Relaxed structures from a DFT study of SiH3(NiPr2) adsorbed on bare Si(100), with buckled dimers (p(2×2))

They can include metastable forms and reference structures, such as a clean host or a free molecule. Learned potentials proposed many of the starting structures, and made any amorphous part.

A slab (C6H33NSi57), relaxed in r2SCAN+rVV10 with the first 32 atoms held:
97
Lattice="10.8715 0 0 0 10.8715 0 0 0 30" pbc="T T F"
H 0.814 0.797 5.007
H 6.227 0.815 5
H 1.92 1.904 5.007
H 7.338 1.927 5
H 3.515 3.532 5.007
H 8.969 3.509 5
H 4.622 4.638 5.007
H 10.08 4.62 5
H 6.25 6.233 5.007
H 0.791 6.251 5
H 7.356 7.339 5.007
H 1.903 7.362 5
H 3.533 8.945 5
H 8.951 8.968 5.007
H 4.644 10.056 5
H 10.057 10.074 5.007
Si 0 0 5.929
Si 5.436 0 5.929
Si 2.718 2.718 5.929
Si 8.154 2.718 5.929
Si 0 5.436 5.929
Si 5.436 5.436 5.929
Si 2.718 8.154 5.929
Si 8.154 8.154 5.929
Si 4.077 1.359 7.287
Si 9.513 1.359 7.287
Si 1.359 4.077 7.287
Si 6.795 4.077 7.287
Si 4.077 6.795 7.287
Si 9.513 6.795 7.287
Si 1.359 9.513 7.287
Si 6.795 9.513 7.287
Si 8.145 0.009 8.646
Si 5.482 2.672 8.643
Si 10.826 2.763 8.643
Si 2.707 5.447 8.643
Si 8.165 5.422 8.643
Si 0.046 8.108 8.641
Si 5.393 8.199 8.643
Si 2.731 10.863 8.643
Si 1.338 1.379 9.901
Si 4.097 4.056 9.901
Si 6.777 6.814 9.9
Si 9.537 9.488 9.903
Si 6.816 1.337 10.101
Si 9.49 4.096 10.1
Si 1.379 6.774 10.098
Si 4.059 9.537 10.098
Si 0 0.006 11.224
Si 2.712 2.724 11.226
Si 5.432 5.439 11.224
Si 8.149 8.15 11.222
Si 8.156 2.712 11.511
Si 10.862 5.442 11.504
Si 2.711 8.166 11.499
Si 5.44 10.87 11.512
Si 9.664 1.335 12.745
Si 4.219 6.808 12.747
Si 6.821 9.357 12.738
Si 4.071 1.512 12.754
Si 1.339 3.927 12.759
Si 6.649 4.084 12.753
Si 9.524 6.962 12.765
Si 1.201 9.513 12.76
Si 2.012 0.699 13.484
Si 3.392 4.758 13.474
Si 7.467 6.143 13.477
Si 8.795 10.228 13.682
Si 0.434 2.264 14.207
Si 4.965 3.195 14.184
Si 5.886 7.707 14.189
Si 10.453 8.587 14.253
H 8.263 10.782 15.164
H 5.201 10.809 15.349
H 7.279 2.275 15.906
H 3.8 10.231 16.258
C 4.717 10.822 16.329
H 8.082 8.747 16.534
H 4.439 0.983 16.553
Si 8.265 10.2 16.663
H 8.774 2.104 16.854
C 7.71 2.351 16.907
H 5.852 9.196 17.088
H 9.589 10.655 17.123
H 7.636 3.395 17.22
N 6.95 0.041 17.444
C 5.638 10.228 17.39
C 6.969 1.452 17.892
H 5.927 1.784 17.92
H 4.047 9.604 18.698
C 4.97 10.182 18.76
H 4.709 0.311 19.112
H 8.607 1.253 19.289
C 7.56 1.566 19.294
H 5.623 9.715 19.498
H 7.519 2.599 19.645
H 7.021 0.937 20.003

A slab (C6H33NSi57), relaxed in r2SCAN+rVV10 with the first 32 atoms held:
97
Lattice="10.8715 0 0 0 10.8715 0 0 0 30" pbc="T T F"
H 0.814 0.797 5.007
H 6.227 0.815 5
H 1.92 1.904 5.007
H 7.338 1.927 5
H 3.515 3.532 5.007
H 8.969 3.509 5
H 4.622 4.638 5.007
H 10.08 4.62 5
H 6.25 6.233 5.007
H 0.791 6.251 5
H 7.356 7.339 5.007
H 1.903 7.362 5
H 3.533 8.945 5
H 8.951 8.968 5.007
H 4.644 10.056 5
H 10.057 10.074 5.007
Si 0 0 5.929
Si 5.436 0 5.929
Si 2.718 2.718 5.929
Si 8.154 2.718 5.929
Si 0 5.436 5.929
Si 5.436 5.436 5.929
Si 2.718 8.154 5.929
Si 8.154 8.154 5.929
Si 4.077 1.359 7.287
Si 9.513 1.359 7.287
Si 1.359 4.077 7.287
Si 6.795 4.077 7.287
Si 4.077 6.795 7.287
Si 9.513 6.795 7.287
Si 1.359 9.513 7.287
Si 6.795 9.513 7.287
Si 8.137 0.017 8.628
Si 5.473 2.681 8.633
Si 10.832 2.763 8.645
Si 2.713 5.439 8.647
Si 0.057 8.096 8.633
Si 5.393 8.194 8.644
Si 8.163 5.43 8.657
Si 2.724 10.864 8.657
Si 1.352 1.407 9.926
Si 4.101 4.051 9.914
Si 6.751 6.803 9.926
Si 9.534 9.489 9.852
Si 6.808 1.348 10.074
Si 9.514 4.106 10.104
Si 1.386 6.763 10.103
Si 4.05 9.514 10.103
Si 8.17 8.163 11.186
Si 10.861 10.858 11.18
Si 2.721 2.747 11.275
Si 5.407 5.433 11.268
Si 5.422 0.019 11.473
Si 8.136 2.736 11.471
Si 0.036 5.423 11.539
Si 2.73 8.114 11.527
Si 9.629 1.356 12.685
Si 9.509 6.953 12.718
Si 6.803 9.4 12.689
Si 1.198 9.508 12.7
Si 4.095 1.508 12.768
Si 1.454 3.969 12.838
Si 6.645 4.064 12.764
Si 4.179 6.696 12.824
Si 2.037 0.676 13.44
Si 7.464 6.12 13.461
Si 8.82 10.213 13.479
Si 0.438 2.215 14.079
Si 3.324 4.821 14.096
Si 5.922 7.73 14.084
Si 5.067 3.093 14.246
Si 10.407 8.624 14.156
H 0.618 6.024 14.661
H 2.396 7.799 14.844
Si 1.531 6.805 15.508
H 4.44 6.792 15.701
N 2.812 5.49 15.935
H 2.454 2.584 15.954
H 0.33 4.023 16.059
H 5.432 4.559 16.329
C 4.027 6.223 16.54
C 2.837 3.086 16.845
H 3.923 3.063 16.814
H 0.977 7.269 16.789
C 0.734 4.389 17.003
C 2.256 4.484 16.97
C 5.129 5.316 17.056
H 3.061 8.071 17.236
H 0.245 5.323 17.274
H 5.998 5.945 17.256
C 3.661 7.243 17.614
H 2.504 2.502 17.705
H 0.468 3.651 17.762
H 2.578 4.907 17.924
H 4.856 4.817 17.988
H 4.594 7.672 17.983
H 3.142 6.799 18.466

A slab (C6H33NSi57), relaxed in r2SCAN+rVV10 with the first 32 atoms held:
97
Lattice="10.8715 0 0 0 10.8715 0 0 0 30" pbc="T T F"
H 0.814 0.797 5.007
H 6.227 0.815 5
H 1.92 1.904 5.007
H 7.338 1.927 5
H 3.515 3.532 5.007
H 8.969 3.509 5
H 4.622 4.638 5.007
H 10.08 4.62 5
H 6.25 6.233 5.007
H 0.791 6.251 5
H 7.356 7.339 5.007
H 1.903 7.362 5
H 3.533 8.945 5
H 8.951 8.968 5.007
H 4.644 10.056 5
H 10.057 10.074 5.007
Si 0 0 5.929
Si 5.436 0 5.929
Si 2.718 2.718 5.929
Si 8.154 2.718 5.929
Si 0 5.436 5.929
Si 5.436 5.436 5.929
Si 2.718 8.154 5.929
Si 8.154 8.154 5.929
Si 4.077 1.359 7.287
Si 9.513 1.359 7.287
Si 1.359 4.077 7.287
Si 6.795 4.077 7.287
Si 4.077 6.795 7.287
Si 9.513 6.795 7.287
Si 1.359 9.513 7.287
Si 6.795 9.513 7.287
Si 8.14 0.014 8.643
Si 5.484 2.672 8.638
Si 10.828 2.763 8.644
Si 2.709 5.446 8.645
Si 8.165 5.428 8.645
Si 0.044 8.111 8.642
Si 5.391 8.198 8.646
Si 2.727 10.856 8.643
Si 1.341 1.375 9.901
Si 4.105 4.053 9.896
Si 6.773 6.813 9.908
Si 9.531 9.495 9.897
Si 6.814 1.341 10.1
Si 9.494 4.102 10.098
Si 1.378 6.778 10.098
Si 4.054 9.533 10.102
Si 10.861 0.005 11.227
Si 2.725 2.709 11.211
Si 5.435 5.436 11.228
Si 8.149 8.166 11.225
Si 5.423 0.011 11.505
Si 8.143 2.736 11.501
Si 0.007 5.436 11.506
Si 2.717 8.15 11.512
Si 1.414 3.928 12.714
Si 4.219 6.758 12.74
Si 9.5 6.949 12.75
Si 9.657 1.389 12.752
Si 4.086 1.53 12.768
Si 6.625 4.067 12.772
Si 6.777 9.373 12.755
Si 1.207 9.525 12.754
Si 2.025 0.718 13.479
Si 7.44 6.127 13.479
Si 8.821 10.219 13.484
Si 3.359 4.796 13.734
Si 0.46 2.303 14.178
Si 5.869 7.698 14.188
Si 10.39 8.636 14.189
Si 5.02 3.137 14.286
H 0.791 6.119 14.379
H 2.842 5.313 15.23
H 2.569 7.683 15.327
Si 1.697 6.504 15.466
H 10.55 4.964 16.108
N 1.031 6.26 16.988
H 9.267 6.876 16.997
C 10.767 5.321 17.123
H 1.849 8.887 17.402
H 1.135 3.595 17.539
C 9.52 6.03 17.639
H 3.639 7.008 17.592
H 8.676 5.339 17.651
H 10.306 3.391 17.963
C 0.263 4.1 17.958
H 0.238 8.607 18.065
C 1.56 6.895 18.21
C 1.298 8.398 18.209
H 3.208 5.498 18.41
C 3.04 6.576 18.399
H 9.662 6.399 18.658
H 0.478 4.37 18.994
H 1.01 6.453 19.046
H 1.621 8.842 19.153
H 3.406 6.996 19.338

A slab (C6H33NSi57), relaxed in r2SCAN+rVV10 with the first 32 atoms held:
97
Lattice="10.8715 0 0 0 10.8715 0 0 0 30" pbc="T T F"
H 0.814 0.797 5.007
H 6.227 0.815 5
H 1.92 1.904 5.007
H 7.338 1.927 5
H 3.515 3.532 5.007
H 8.969 3.509 5
H 4.622 4.638 5.007
H 10.08 4.62 5
H 6.25 6.233 5.007
H 0.791 6.251 5
H 7.356 7.339 5.007
H 1.903 7.362 5
H 3.533 8.945 5
H 8.951 8.968 5.007
H 4.644 10.056 5
H 10.057 10.074 5.007
Si 0 0 5.929
Si 5.436 0 5.929
Si 2.718 2.718 5.929
Si 8.154 2.718 5.929
Si 0 5.436 5.929
Si 5.436 5.436 5.929
Si 2.718 8.154 5.929
Si 8.154 8.154 5.929
Si 4.077 1.359 7.287
Si 9.513 1.359 7.287
Si 1.359 4.077 7.287
Si 6.795 4.077 7.287
Si 4.077 6.795 7.287
Si 9.513 6.795 7.287
Si 1.359 9.513 7.287
Si 6.795 9.513 7.287
Si 8.14 0.017 8.646
Si 10.823 2.767 8.636
Si 8.174 5.413 8.636
Si 5.398 8.19 8.634
Si 2.729 10.859 8.643
Si 5.472 2.688 8.652
Si 2.704 5.449 8.651
Si 0.038 8.116 8.652
Si 1.329 1.379 9.889
Si 4.096 4.076 9.932
Si 6.78 6.799 9.882
Si 9.512 9.491 9.918
Si 6.822 1.357 10.1
Si 9.5 4.093 10.102
Si 1.371 6.771 10.108
Si 4.063 9.52 10.084
Si 10.859 0.009 11.22
Si 2.699 2.717 11.221
Si 5.494 5.421 11.244
Si 8.182 8.078 11.217
Si 8.147 2.741 11.523
Si 10.857 5.444 11.522
Si 2.73 8.149 11.501
Si 5.444 10.86 11.472
Si 4.075 1.489 12.726
Si 6.869 9.373 12.691
Si 1.214 9.523 12.73
Si 9.673 1.389 12.765
Si 1.339 3.921 12.762
Si 6.745 4.195 12.789
Si 4.223 6.745 12.753
Si 9.403 6.846 12.783
Si 3.429 4.658 13.437
Si 8.93 10.174 13.439
Si 1.999 0.718 13.463
Si 6.141 7.492 13.991
Si 5.039 3.146 14.109
Si 10.428 8.556 14.122
H 3.763 9.301 14.091
Si 0.445 2.283 14.24
Si 7.825 5.779 14.195
H 5.636 10.792 14.707
Si 4.635 9.81 15.156
H 3.072 7.124 15.331
H 7.441 9.338 15.638
N 5.595 8.349 15.737
H 4.932 5.492 15.821
C 3.26 7.497 16.34
H 3.849 10.373 16.277
H 2.792 8.475 16.444
H 7.983 7.047 16.525
C 6.85 8.915 16.458
C 5.206 6.024 16.734
C 4.748 7.471 16.68
H 6.273 5.894 16.878
H 6.059 0.043 16.964
H 2.746 6.824 17.028
C 7.708 7.885 17.168
C 6.512 10.041 17.433
H 8.633 8.386 17.46
H 4.682 5.53 17.555
H 4.883 7.932 17.663
H 7.447 10.376 17.882
H 7.228 7.511 18.075
H 5.863 9.703 18.243

A slab (C6H33NSi57), relaxed in r2SCAN+rVV10 with the first 32 atoms held:
97
Lattice="10.8715 0 0 0 10.8715 0 0 0 30" pbc="T T F"
H 0.814 0.797 5.007
H 6.227 0.815 5
H 1.92 1.904 5.007
H 7.338 1.927 5
H 3.515 3.532 5.007
H 8.969 3.509 5
H 4.622 4.638 5.007
H 10.08 4.62 5
H 6.25 6.233 5.007
H 0.791 6.251 5
H 7.356 7.339 5.007
H 1.903 7.362 5
H 3.533 8.945 5
H 8.951 8.968 5.007
H 4.644 10.056 5
H 10.057 10.074 5.007
Si 0 0 5.929
Si 5.436 0 5.929
Si 2.718 2.718 5.929
Si 8.154 2.718 5.929
Si 0 5.436 5.929
Si 5.436 5.436 5.929
Si 2.718 8.154 5.929
Si 8.154 8.154 5.929
Si 4.077 1.359 7.287
Si 9.513 1.359 7.287
Si 1.359 4.077 7.287
Si 6.795 4.077 7.287
Si 4.077 6.795 7.287
Si 9.513 6.795 7.287
Si 1.359 9.513 7.287
Si 6.795 9.513 7.287
Si 8.143 0.012 8.644
Si 5.482 2.672 8.642
Si 10.827 2.764 8.643
Si 2.709 5.445 8.646
Si 8.166 5.427 8.643
Si 0.045 8.109 8.644
Si 5.39 8.199 8.643
Si 2.728 10.858 8.643
Si 1.341 1.379 9.899
Si 4.101 4.053 9.903
Si 6.773 6.814 9.901
Si 9.533 9.493 9.902
Si 6.815 1.339 10.099
Si 9.493 4.103 10.098
Si 1.379 6.774 10.101
Si 4.053 9.532 10.1
Si 10.867 0.006 11.225
Si 2.713 2.714 11.222
Si 5.436 5.443 11.225
Si 8.147 8.161 11.226
Si 5.424 0.008 11.503
Si 8.146 2.733 11.501
Si 0.003 5.436 11.512
Si 2.719 8.149 11.511
Si 9.657 1.379 12.75
Si 1.384 3.922 12.737
Si 4.228 6.771 12.744
Si 4.087 1.527 12.766
Si 6.634 4.077 12.763
Si 9.505 6.949 12.753
Si 6.772 9.365 12.756
Si 1.212 9.522 12.753
Si 2.03 0.709 13.478
Si 7.447 6.135 13.483
Si 8.823 10.201 13.469
Si 3.36 4.791 13.678
Si 0.453 2.277 14.195
Si 5.87 7.7 14.205
Si 10.392 8.638 14.178
Si 5.013 3.151 14.258
H 2.812 5.349 15.149
H 10.639 5.319 15.342
H 1.966 7.708 15.647
H 9.243 4.832 16.31
C 10.152 5.439 16.314
H 9.862 6.486 16.419
H 2.631 3.43 16.667
Si 2.823 4.888 16.683
H 3.403 7.653 16.694
C 2.338 7.901 16.655
H 2.251 8.974 16.837
H 4.157 5.359 17.098
H 0.424 3.923 17.267
C 0.205 4.982 17.439
N 1.517 5.672 17.409
H 0.499 7.471 17.632
C 1.535 7.126 17.696
H 9.484 4.522 18.808
C 10.406 5.106 18.801
H 10.14 6.141 19.023
C 2.064 7.397 19.101
H 3.107 7.079 19.177
H 2.019 8.464 19.326
H 0.184 4.735 19.595
H 1.489 6.859 19.854

A slab (C6H33NSi57), relaxed in r2SCAN+rVV10 with the first 32 atoms held:
97
Lattice="10.8715 0 0 0 10.8715 0 0 0 30" pbc="T T F"
H 0.814 0.797 5.007
H 6.227 0.815 5
H 1.92 1.904 5.007
H 7.338 1.927 5
H 3.515 3.532 5.007
H 8.969 3.509 5
H 4.622 4.638 5.007
H 10.08 4.62 5
H 6.25 6.233 5.007
H 0.791 6.251 5
H 7.356 7.339 5.007
H 1.903 7.362 5
H 3.533 8.945 5
H 8.951 8.968 5.007
H 4.644 10.056 5
H 10.057 10.074 5.007
Si 0 0 5.929
Si 5.436 0 5.929
Si 2.718 2.718 5.929
Si 8.154 2.718 5.929
Si 0 5.436 5.929
Si 5.436 5.436 5.929
Si 2.718 8.154 5.929
Si 8.154 8.154 5.929
Si 4.077 1.359 7.287
Si 9.513 1.359 7.287
Si 1.359 4.077 7.287
Si 6.795 4.077 7.287
Si 4.077 6.795 7.287
Si 9.513 6.795 7.287
Si 1.359 9.513 7.287
Si 6.795 9.513 7.287
Si 8.143 0.012 8.64
Si 5.471 2.688 8.638
Si 10.833 2.762 8.641
Si 2.707 5.45 8.648
Si 8.166 5.422 8.648
Si 0.054 8.104 8.64
Si 5.395 8.183 8.644
Si 2.722 10.863 8.649
Si 1.332 1.384 9.916
Si 4.077 4.048 9.915
Si 6.76 6.785 9.922
Si 9.544 9.494 9.885
Si 6.813 1.36 10.075
Si 9.517 4.112 10.096
Si 1.385 6.774 10.111
Si 4.048 9.509 10.084
Si 2.7 2.731 11.245
Si 8.165 8.144 11.194
Si 0 10.853 11.226
Si 5.398 5.421 11.264
Si 5.424 0.01 11.439
Si 8.186 2.715 11.477
Si 0.033 5.422 11.533
Si 2.705 8.159 11.533
Si 3.946 1.372 12.688
Si 9.703 1.407 12.745
Si 9.554 6.975 12.746
Si 6.832 9.431 12.653
Si 1.225 9.576 12.747
Si 1.402 3.917 12.809
Si 6.755 4.129 12.75
Si 4.225 6.794 12.793
Si 8.87 10.245 13.424
Si 7.486 6.237 13.462
Si 2.136 0.511 13.938
Si 4.933 3.144 13.872
Si 3.3 4.896 13.896
Si 5.92 7.827 14.102
Si 0.448 2.249 14.245
Si 10.407 8.674 14.163
H 1.294 6.431 14.964
H 2.627 0.027 15.268
H 1.373 4.049 15.639
H 5.903 5.253 15.591
N 3.253 4.851 15.931
H 2.891 2.281 16.008
Si 4.067 3.18 16.03
H -0.001 5.957 16.048
C 1.079 6.108 15.987
H 3.898 6.862 15.97
C 1.78 4.807 16.317
C 5.563 5.639 16.553
C 4.076 5.97 16.578
H 6.127 6.551 16.74
H 1.335 6.931 16.654
H 5.815 4.916 17.33
H 4.732 3.028 17.35
H 0.457 3.858 17.675
C 1.46 4.286 17.716
H 2.132 3.482 18.021
C 3.712 6.279 18.024
H 2.715 6.689 18.147
H 4.421 7.03 18.375
H 1.468 5.056 18.484
H 3.82 5.399 18.661

A slab (C6H33NSi57), relaxed in r2SCAN+rVV10 with the first 32 atoms held:
97
Lattice="10.8715 0 0 0 10.8715 0 0 0 30" pbc="T T F"
H 0.814 0.797 5.007
H 6.227 0.815 5
H 1.92 1.904 5.007
H 7.338 1.927 5
H 3.515 3.532 5.007
H 8.969 3.509 5
H 4.622 4.638 5.007
H 10.08 4.62 5
H 6.25 6.233 5.007
H 0.791 6.251 5
H 7.356 7.339 5.007
H 1.903 7.362 5
H 3.533 8.945 5
H 8.951 8.968 5.007
H 4.644 10.056 5
H 10.057 10.074 5.007
Si 0 0 5.929
Si 5.436 0 5.929
Si 2.718 2.718 5.929
Si 8.154 2.718 5.929
Si 0 5.436 5.929
Si 5.436 5.436 5.929
Si 2.718 8.154 5.929
Si 8.154 8.154 5.929
Si 4.077 1.359 7.287
Si 9.513 1.359 7.287
Si 1.359 4.077 7.287
Si 6.795 4.077 7.287
Si 4.077 6.795 7.287
Si 9.513 6.795 7.287
Si 1.359 9.513 7.287
Si 6.795 9.513 7.287
Si 8.136 0.016 8.644
Si 5.474 2.69 8.642
Si 10.826 2.768 8.642
Si 2.702 5.446 8.648
Si 8.173 5.419 8.646
Si 0.034 8.113 8.645
Si 5.41 8.184 8.64
Si 2.73 10.855 8.643
Si 1.339 1.382 9.89
Si 4.089 4.061 9.918
Si 6.77 6.782 9.915
Si 9.501 9.479 9.912
Si 6.824 1.367 10.087
Si 9.503 4.104 10.112
Si 1.362 6.772 10.096
Si 4.08 9.521 10.078
Si 2.706 2.707 11.226
Si 8.162 8.095 11.246
Si 10.857 10.87 11.201
Si 5.452 5.41 11.252
Si 5.426 0.035 11.466
Si 8.142 2.748 11.518
Si 0.015 5.427 11.54
Si 2.739 8.143 11.465
Si 9.695 1.419 12.75
Si 1.44 3.94 12.744
Si 4.121 6.67 12.733
Si 1.27 9.549 12.673
Si 6.881 9.487 12.703
Si 4.123 1.542 12.759
Si 6.632 4.095 12.79
Si 9.52 6.944 12.798
Si 2.063 0.734 13.437
Si 8.997 10.204 13.424
Si 5.998 7.62 13.828
Si 3.282 4.794 13.939
Si 7.675 5.916 13.917
Si 10.554 8.616 14.148
Si 0.495 2.293 14.182
Si 5.033 3.123 14.272
H 3.793 9.157 14.673
H 2.763 5.24 15.274
H 8.279 8.46 15.419
H 3.997 6.798 15.455
H 2.459 8.603 15.677
C 3.525 8.843 15.686
H 6.059 9.833 15.735
N 5.79 7.752 15.81
Si 6.771 6.157 16.068
C 4.301 7.609 16.114
H 5.685 5.156 16.197
C 7.919 8.945 16.324
H 8.346 9.95 16.344
C 6.408 9.023 16.385
H 3.669 9.695 16.352
H 8.329 8.399 17.174
H 7.464 6.275 17.377
H 2.951 6.682 17.461
C 3.94 7.141 17.521
C 6.019 9.341 17.823
H 4.625 6.377 17.89
H 4.982 9.634 17.947
H 6.637 10.182 18.14
H 3.888 7.945 18.25
H 6.237 8.502 18.485

The free adsorbate (C6H17NSi), relaxed in r2SCAN+rVV10:
25
C6H17NSi
Si 1.695 -1.161 -0.867
H 1.592 -2.629 -0.663
H 2.945 -0.65 -0.25
H 1.82 -0.936 -2.339
C -1.888 -0.418 -1.251
C -0.973 -1.082 -0.221
C -1.657 -1.203 1.139
N 0.337 -0.427 -0.119
C 0.354 0.964 0.361
C 1.073 1.084 1.703
C 0.946 1.92 -0.672
H -2.145 0.601 -0.956
H -1.402 -0.377 -2.228
H -2.821 -0.975 -1.353
H -0.77 -2.1 -0.573
H -1.891 -0.221 1.556
H -1.013 -1.728 1.846
H -2.596 -1.751 1.047
H -0.688 1.258 0.516
H 2.123 0.803 1.6
H 0.618 0.425 2.443
H 1.033 2.109 2.077
H 0.41 1.852 -1.62
H 0.899 2.952 -0.318
H 1.999 1.687 -0.859
